Relaxed structures: I4/mmm Ba2ZrO4(001) on F-43m NbRuSb(110)

3 cells of Ba2ZrO4(001) on 2 of NbRuSb(110), with [010] along [1-10]; the film is strained by +4.0% and −1.9% in the plane and −0.4% along its normal. The learned potential PET-MAD placed the film on the substrate, for up to three pairs of terminations. DFT then relaxed up to 6 Å on each side of the interface, with the rest of the substrate held and the rest of the film rigid, and the same atoms of each slab alone.

The interface (18 Ba, 22 Nb, 36 O, 22 Ru, 22 Sb and 9 Zr atoms), relaxed in r2SCAN+rVV10:
129
Lattice="4.3486 0 0 0 12.2998 0 0 0 56" pbc="T T F"
Sb 4.347 3.187 6.948
Sb 4.347 9.337 6.948
Nb 0 0.055 7.235
Nb 0 6.205 7.235
Ru 2.178 1.536 7.258
Ru 2.178 7.686 7.258
Nb 2.175 3.064 9.204
Nb 2.175 9.214 9.204
Ru 0 4.665 9.263
Sb 2.175 6.14 9.329
Ru 0 10.815 9.263
Sb 2.175 12.29 9.329
Sb 0 3.084 11.422
Sb 0 9.234 11.422
Nb 0 0.014 11.466
Ru 2.173 1.543 11.465
Nb 0 6.164 11.466
Ru 2.173 7.693 11.465
Sb 2.174 0 13.613
Nb 2.174 3.075 13.613
Ru 0 4.612 13.613
Sb 2.174 6.15 13.613
Nb 2.174 9.225 13.613
Ru 0 10.762 13.613
Nb 0 0 15.787
Ru 2.174 1.538 15.787
Sb 0 3.075 15.787
Nb 0 6.15 15.787
Ru 2.174 7.687 15.787
Sb 0 9.225 15.787
Sb 2.174 0 17.961
Nb 2.174 3.075 17.961
Ru 0 4.612 17.961
Sb 2.174 6.15 17.961
Nb 2.174 9.225 17.961
Ru 0 10.762 17.961
Nb 0 0 20.136
Ru 2.174 1.538 20.136
Sb 0 3.075 20.136
Nb 0 6.15 20.136
Ru 2.174 7.687 20.136
Sb 0 9.225 20.136
Sb 2.174 0 22.31
Nb 2.174 3.075 22.31
Ru 0 4.612 22.31
Sb 2.174 6.15 22.31
Nb 2.174 9.225 22.31
Ru 0 10.762 22.31
Nb 0 0 24.489
Ru 2.175 1.55 24.493
Sb 0 3.078 24.482
Nb 0 6.151 24.486
Ru 2.175 7.673 24.474
Sb 0 9.216 24.467
Sb 2.175 6.126 26.632
Ru 0.001 10.757 26.594
Sb 2.175 12.213 26.613
Nb 2.175 3.059 26.66
Ru 0.001 4.617 26.677
Nb 2.175 9.213 26.671
Ru 2.175 1.403 28.687
Ru 2.175 7.774 28.704
Sb 0.001 3.022 28.778
Nb 0.001 6.332 28.792
Sb 0.001 9.433 28.885
Nb 0.001 0.144 29.166
O 0.001 5.755 30.575
O 0.001 0.211 31.313
Ba 2.176 10.63 31.406
Ba 2.176 2.579 31.496
Ba 2.176 7.006 31.529
O 4.346 8.866 31.803
O 0.002 2.684 33.159
Zr 0.002 0.559 33.437
O 2.176 0.606 33.459
O 2.176 4.673 33.476
Zr 0.003 4.695 33.709
O 0.001 6.693 33.679
Zr 0.003 8.822 33.731
O 2.175 8.844 33.813
O 0.002 10.889 33.918
Ba 2.177 2.542 35.52
Ba 2.177 10.916 35.548
O 0.002 0.858 35.566
O 0.002 4.494 35.647
Ba 2.177 6.831 35.6
O 4.346 8.601 35.872
O 2.177 2.661 38.187
O 2.177 6.761 38.187
O 2.177 10.861 38.187
Ba 0.003 0.611 38.329
Ba 0.003 4.711 38.329
Ba 0.003 8.811 38.329
O 2.176 0.611 40.298
O 0.003 2.661 40.299
Zr 2.178 2.661 40.299
O 2.176 4.711 40.298
O 0.003 6.761 40.299
Zr 2.178 6.761 40.299
O 2.176 8.811 40.298
O 0.003 10.861 40.299
Zr 2.178 10.861 40.299
Ba 0.003 0.611 42.269
Ba 0.003 4.711 42.269
Ba 0.003 8.811 42.269
O 2.177 2.662 42.411
O 2.177 6.762 42.411
O 2.177 10.862 42.411
O 4.344 0.621 44.851
O 4.344 4.721 44.851
O 4.344 8.82 44.851
Ba 2.174 2.662 45
Ba 2.174 6.762 45
Ba 2.174 10.862 45
Zr 0.004 0.614 46.995
O 2.164 0.613 47.005
O 4.327 2.665 46.968
Zr 0.004 4.714 46.995
O 2.164 4.713 47.005
O 4.327 6.765 46.968
Zr 0.004 8.814 46.995
O 2.164 8.812 47.005
O 4.327 10.865 46.968
Ba 2.183 2.665 48.917
Ba 2.183 6.765 48.917
Ba 2.183 10.865 48.917
O 4.335 0.616 49.047
O 4.335 4.716 49.047
O 4.335 8.816 49.047

The strained slab of I4/mmm Ba2ZrO4(001) alone (18 Ba, 36 O and 9 Zr atoms), relaxed in r2SCAN+rVV10:
63
Lattice="4.3486 0 0 0 12.2998 0 0 0 30.72" pbc="T T F"
O 4.159 0.595 6.611
O 4.16 4.695 6.611
O 4.159 8.795 6.611
Ba 2.344 2.644 6.716
Ba 2.345 6.744 6.716
Ba 2.344 10.845 6.716
Zr 0.041 0.595 8.664
O 2.119 0.595 8.66
O 4.259 2.645 8.675
Zr 0.041 4.695 8.663
O 2.12 4.695 8.661
O 4.26 6.745 8.675
Zr 0.041 8.795 8.663
O 2.12 8.795 8.66
O 4.259 10.845 8.675
Ba 2.214 2.644 10.651
Ba 2.215 6.744 10.651
Ba 2.214 10.844 10.651
O 4.259 0.595 10.786
O 4.259 4.695 10.786
O 4.259 8.795 10.786
O 2.184 2.643 13.244
O 2.184 6.743 13.244
O 2.184 10.843 13.244
Ba 0.01 0.593 13.386
Ba 0.01 4.693 13.386
Ba 0.01 8.793 13.386
O 2.183 0.593 15.356
O 0.01 2.643 15.356
Zr 2.184 2.643 15.356
O 2.183 4.693 15.356
O 0.01 6.743 15.356
Zr 2.184 6.743 15.356
O 2.183 8.793 15.356
O 0.01 10.843 15.356
Zr 2.184 10.843 15.356
Ba 0.01 0.593 17.326
Ba 0.01 4.693 17.326
Ba 0.01 8.793 17.326
O 2.184 2.644 17.468
O 2.184 6.744 17.468
O 2.184 10.844 17.468
O 0.002 0.603 19.908
O 0.002 4.702 19.908
O 0.002 8.802 19.908
Ba 2.181 2.644 20.057
Ba 2.181 6.744 20.057
Ba 2.181 10.844 20.057
O 4.333 2.647 22.026
O 4.333 6.747 22.026
O 4.333 10.847 22.026
Zr 0.011 0.596 22.052
O 2.171 0.595 22.062
Zr 0.011 4.696 22.052
O 2.171 4.694 22.062
Zr 0.011 8.796 22.052
O 2.171 8.794 22.062
Ba 2.19 2.647 23.974
Ba 2.19 6.747 23.974
Ba 2.19 10.847 23.974
O 4.341 0.598 24.104
O 4.341 4.698 24.104
O 4.341 8.798 24.104
